Relaxed structures from a DFT study of these cases:
- tetrakis(dimethylamido)molybdenum adsorbed on a full inhibitor layer of acetic acid (bound by AcOH + NH2* → C2H3O2* + NH3; 4.3 per nm²) on amorphous Si3N4 with 4.3 NH2 and 4.3 NH per nm²
- the reaction N-H* + Mo(NMe2)4 → N-Mo(NMe2)3* + HNMe2 (Mo(NMe2)4 = tetrakis(dimethylamido)molybdenum) at a full inhibitor layer of acetic acid (bound by AcOH + NH2* → C2H3O2* + NH3; 4.3 per nm²) on amorphous Si3N4 with 4.3 NH2 and 4.3 NH per nm²
- the reaction [C2H3O2]* + Mo(NMe2)4 → NMe2* + [C2H3O2]Mo(NMe2)3 (Mo(NMe2)4 = tetrakis(dimethylamido)molybdenum) at a full inhibitor layer of acetic acid (bound by AcOH + NH2* → C2H3O2* + NH3; 4.3 per nm²) on amorphous Si3N4 with 4.3 NH2 and 4.3 NH per nm²
- tetrakis(dimethylamido)molybdenum adsorbed on a full inhibitor layer of acetic acid (bound by AcOH + NH2* → C2H3O2* + NH3; 4.3 per nm²), less one molecule per cell, on amorphous Si3N4 with 4.3 NH2 and 4.3 NH per nm²
- the reaction N-H* + Mo(NMe2)4 → N-Mo(NMe2)3* + HNMe2 (Mo(NMe2)4 = tetrakis(dimethylamido)molybdenum) at a full inhibitor layer of acetic acid (bound by AcOH + NH2* → C2H3O2* + NH3; 4.3 per nm²), less one molecule per cell, on amorphous Si3N4 with 4.3 NH2 and 4.3 NH per nm²
- the reaction [C2H3O2]* + Mo(NMe2)4 → NMe2* + [C2H3O2]Mo(NMe2)3 (Mo(NMe2)4 = tetrakis(dimethylamido)molybdenum) at a full inhibitor layer of acetic acid (bound by AcOH + NH2* → C2H3O2* + NH3; 4.3 per nm²), less one molecule per cell, on amorphous Si3N4 with 4.3 NH2 and 4.3 NH per nm²

They can include metastable forms and reference structures, such as a clean host or a free molecule. Learned potentials proposed many of the starting structures, and made any amorphous part.

A slab (C16H56MoN46O8Si31), relaxed in r2SCAN+rVV10 with the first 39 atoms held:
158
Lattice="10.7284 0 0 0.5929 10.8538 0 0 0 30" pbc="T T F"
H 2.188 4.547 6
H 5.754 2.33 6.18
H 10.494 4.261 6.169
H 3.997 7.335 6.398
H 6.981 8.052 6.418
H 3.483 2.948 6.589
H 6.258 10.457 6.727
H 5.228 4.859 6.786
Si 1.007 4.577 6.898
H 1.956 8.568 7.009
H 10.335 1.802 7.178
N 3.734 6.919 7.282
Si 5.192 1.868 7.478
N 3.711 2.662 7.536
N 8.811 6.255 7.483
H 2.967 10.382 7.474
N 5.474 0.144 7.553
H 8.732 0.884 7.606
H 11.187 8.916 7.608
N 0.959 6.191 7.706
Si 7.428 7.49 7.714
N 8.138 0.096 7.828
Si 4.791 5.75 7.882
Si 2.231 7.385 7.867
N 10.335 8.554 8.019
N 1.193 3.546 8.275
Si 10.277 6.88 8.401
N 3.258 10.443 8.433
Si 10.619 2.415 8.501
N 6.178 6.616 8.522
Si 6.697 0.455 8.707
N 6.376 2.136 8.839
Si 2.889 3.427 8.774
Si 9.291 9.658 8.783
Si 8.696 4.95 8.914
N 7.897 8.588 8.904
N 9.094 3.269 8.985
N 3.942 4.813 9.137
N 2.371 7.853 9.543
Si 2.257 0.795 9.616
N 0.537 1.142 9.567
Si 3.481 9.262 9.635
Si 7.491 3.032 9.835
N 9.802 5.958 9.782
N 7.271 4.74 9.886
N 3.078 2.265 9.996
N 4.978 8.639 10.03
Si 6.638 8.915 10.037
Si 6.422 6.198 10.213
N 7.104 10.528 10.344
N 9.644 10.516 10.318
Si 3.935 5.092 10.829
N 3.412 10.56 10.808
Si 10.52 0.273 10.909
Si 1.964 7.075 11.106
N 7.055 7.58 11.075
N 5.012 6.292 11.242
N 2.308 5.346 11.279
Si 10.04 5.746 11.444
N 7.751 2.459 11.461
Si 8.426 10.319 11.511
Si 3.661 2.454 11.613
N 4.661 3.794 11.634
Si 4.691 7.943 11.64
N 0.957 9.684 11.617
N 11.106 7.062 11.735
N 10.535 4.104 11.79
N 4.737 1.255 12.183
N 3.026 7.998 12.156
N 10.468 1.368 12.276
Si 9.411 2.786 12.301
Si 1.444 4.23 12.31
Si 4.36 10.704 12.262
Si 10.632 8.569 12.426
N 8.947 8.847 12.38
Si 6.436 1.711 12.479
N 8.731 6.002 12.505
Si 7.939 7.472 12.5
N 2.23 2.709 12.572
H 4.903 4.107 12.571
N 5.273 9.281 12.607
N 7.384 0.37 12.895
Si 2.126 9.374 12.857
Si 1.258 1.42 13.239
H 8.641 5.324 13.265
N 2.933 10.84 13.317
H 5.56 9.152 13.567
H 7.786 10.666 13.716
O 6.231 2.717 13.833
N 8.977 3.348 13.848
O 1.305 4.963 13.848
O 6.973 7.541 13.876
N 0.839 8.815 13.877
O 3.502 5.222 14.215
H 8.15 3.046 14.331
H 9.756 3.49 14.478
C 2.345 5.359 14.572
H 0.88 8.209 14.683
H 9.73 0.788 14.818
N 0.792 1.888 14.819
C 5.76 2.221 15.001
C 6.938 6.78 14.992
O 5.552 1.041 15.177
H 2.65 2.801 15.177
H 9.205 9.203 15.239
O 7.764 5.945 15.268
H 4.847 6.826 15.291
C 10.495 1.127 15.517
H 4.849 4.03 15.622
C 1.837 2.33 15.73
C 5.751 7.128 15.83
C 1.962 5.977 15.885
H 0.2 0.253 16.018
C 5.56 3.298 16.016
H 0.884 6.036 16.017
H 2.394 6.976 15.957
H 5.71 8.208 15.979
H 3.843 10.247 16.123
H 6.499 3.837 16.168
H 2.353 9.295 16.153
H 2.251 1.497 16.313
H 10.015 1.748 16.284
C 8.836 9.27 16.265
H 1.427 3.063 16.438
H 8.124 10.087 16.365
H 8.345 8.322 16.499
H 2.402 5.385 16.69
C 3.221 9.588 16.742
H 5.795 6.614 16.787
H 5.204 2.871 16.949
H 3.814 8.693 16.98
O 11.01 8.71 17.149
C 9.988 9.439 17.193
H 3.845 0.736 18.009
N 2.798 10.266 17.958
O 9.971 10.358 18.098
H 0.742 6.954 18.556
C 3.952 10.835 18.643
H 1.193 1.945 18.78
Mo 1.134 9.944 18.892
H 4.709 10.069 18.866
H 2.217 6.482 19.437
H 10.371 2.453 19.485
C 1.24 6.983 19.522
H 3.058 0.45 19.58
C 0.588 1.932 19.687
N 1.385 8.359 19.976
N 0.359 0.556 20.114
H 0.642 6.405 20.24
H 1.115 2.497 20.468
H 9.302 1.019 21.157
H 3.077 7.913 21.176
C 2.096 8.403 21.246
C 10.263 0.509 21.312
H 2.249 9.435 21.563
H 10.659 10.327 21.589
H 1.528 7.881 22.029
H 10.769 1.006 22.15

A slab (C8H35N43O6Si31), relaxed in r2SCAN+rVV10 with the first 39 atoms held:
123
Lattice="10.7284 0 0 0.5929 10.8538 0 0 0 30" pbc="T T F"
H 2.188 4.547 6
H 5.754 2.33 6.18
H 10.494 4.261 6.169
H 3.997 7.335 6.398
H 6.981 8.052 6.417
H 3.483 2.948 6.589
H 6.258 10.457 6.727
H 5.228 4.859 6.786
Si 1.007 4.577 6.898
H 1.956 8.568 7.009
H 10.335 1.802 7.178
N 3.734 6.919 7.282
Si 5.192 1.868 7.478
N 3.711 2.662 7.536
N 8.811 6.255 7.483
H 2.967 10.382 7.474
N 5.474 0.144 7.553
H 8.732 0.884 7.606
H 11.187 8.916 7.608
N 0.959 6.191 7.706
Si 7.428 7.49 7.714
N 8.138 0.096 7.828
Si 4.791 5.75 7.882
Si 2.231 7.385 7.867
N 10.335 8.554 8.019
N 1.193 3.546 8.275
Si 10.277 6.88 8.401
N 3.258 10.443 8.433
Si 10.619 2.415 8.501
N 6.178 6.616 8.522
Si 6.697 0.455 8.707
N 6.376 2.136 8.839
Si 2.889 3.427 8.774
Si 9.291 9.658 8.783
Si 8.696 4.95 8.914
N 7.897 8.588 8.904
N 9.094 3.269 8.985
N 3.942 4.813 9.137
N 2.371 7.853 9.543
Si 2.256 0.795 9.616
N 0.536 1.142 9.567
Si 3.482 9.262 9.635
Si 7.492 3.033 9.833
N 9.802 5.958 9.783
N 7.271 4.74 9.885
N 3.075 2.266 9.998
N 4.979 8.64 10.028
Si 6.638 8.916 10.038
Si 6.423 6.199 10.213
N 7.105 10.529 10.344
N 9.644 10.516 10.318
Si 3.934 5.091 10.828
N 3.411 10.56 10.808
Si 10.519 0.274 10.909
Si 1.964 7.073 11.105
N 7.05 7.583 11.079
N 5.011 6.29 11.238
N 2.307 5.343 11.28
Si 10.035 5.751 11.446
N 7.755 2.461 11.458
Si 8.428 10.321 11.513
Si 3.657 2.453 11.617
N 4.657 3.793 11.635
Si 4.697 7.941 11.638
N 0.953 9.69 11.627
N 11.105 7.062 11.736
N 10.531 4.11 11.8
N 4.736 1.256 12.185
N 3.03 7.994 12.151
N 10.467 1.371 12.276
Si 9.411 2.788 12.3
Si 1.443 4.229 12.313
Si 4.361 10.703 12.261
Si 10.633 8.568 12.432
N 8.948 8.849 12.38
Si 6.435 1.717 12.476
N 8.721 6.003 12.503
Si 7.934 7.479 12.507
N 2.224 2.704 12.578
H 4.906 4.106 12.57
N 5.274 9.281 12.603
N 7.386 0.377 12.894
Si 2.131 9.366 12.853
Si 1.256 1.408 13.241
H 8.649 5.326 13.265
N 2.936 10.832 13.317
H 5.548 9.146 13.567
H 7.794 10.675 13.717
O 6.246 2.746 13.812
N 8.991 3.343 13.864
O 1.319 4.964 13.853
O 6.94 7.526 13.863
N 0.855 8.789 13.879
O 3.52 5.193 14.221
H 8.24 2.909 14.373
H 9.804 3.457 14.46
C 2.365 5.349 14.572
H 0.938 8.093 14.604
H 9.719 0.755 14.799
N 0.795 1.834 14.839
C 5.789 2.261 14.99
C 7.127 6.968 15.082
O 5.568 1.087 15.175
H 2.654 2.735 15.222
O 8.156 6.444 15.425
H 5.085 6.524 15.428
C 10.489 1.056 15.51
H 4.887 4.061 15.64
C 1.878 2.177 15.75
C 1.992 5.983 15.883
C 5.888 7.086 15.915
H 0.169 0.146 15.97
C 5.63 3.347 16.005
H 0.916 6.101 15.991
H 2.498 6.946 15.97
H 5.573 8.131 15.967
H 6.568 3.899 16.107
H 2.347 1.286 16.19
H 10.023 1.658 16.3
H 1.494 2.8 16.567
H 2.371 5.352 16.691
H 6.069 6.7 16.916
H 5.326 2.927 16.959

A molecule (C8H21MoN3O2), relaxed in r2SCAN+rVV10:
35
C8H21MoN3O2
C -3.893 -0.598 -1.467
C -2.503 -0.335 -0.995
O -1.769 0.559 -1.473
O -2.007 -1.052 -0.043
H -3.972 -1.628 -1.819
H -4.159 0.089 -2.265
H -4.59 -0.49 -0.634
Mo -0.143 -0.091 0.011
C -0.542 2.907 0.139
N 0.048 1.704 0.709
C 1.117 2.051 1.635
H -1.304 2.647 -0.59
H 0.218 3.533 -0.349
H -1.005 3.514 0.928
H 0.726 2.642 2.475
H 1.585 1.152 2.035
H 1.893 2.657 1.145
C 1.011 0.086 -2.782
N 1.168 -0.323 -1.395
C 2.569 -0.584 -1.096
H 1.321 -0.724 -3.456
H -0.028 0.331 -2.99
H 1.636 0.96 -3.015
H 2.694 -0.853 -0.047
H 3.196 0.294 -1.305
H 2.95 -1.41 -1.712
C 0.838 -2.63 1.189
N 0.416 -1.257 1.428
C -0.002 -1.076 2.812
H 1.704 -2.884 1.814
H 1.116 -2.76 0.143
H 0.038 -3.342 1.429
H -0.351 -0.055 2.967
H 0.836 -1.266 3.496
H -0.81 -1.768 3.079
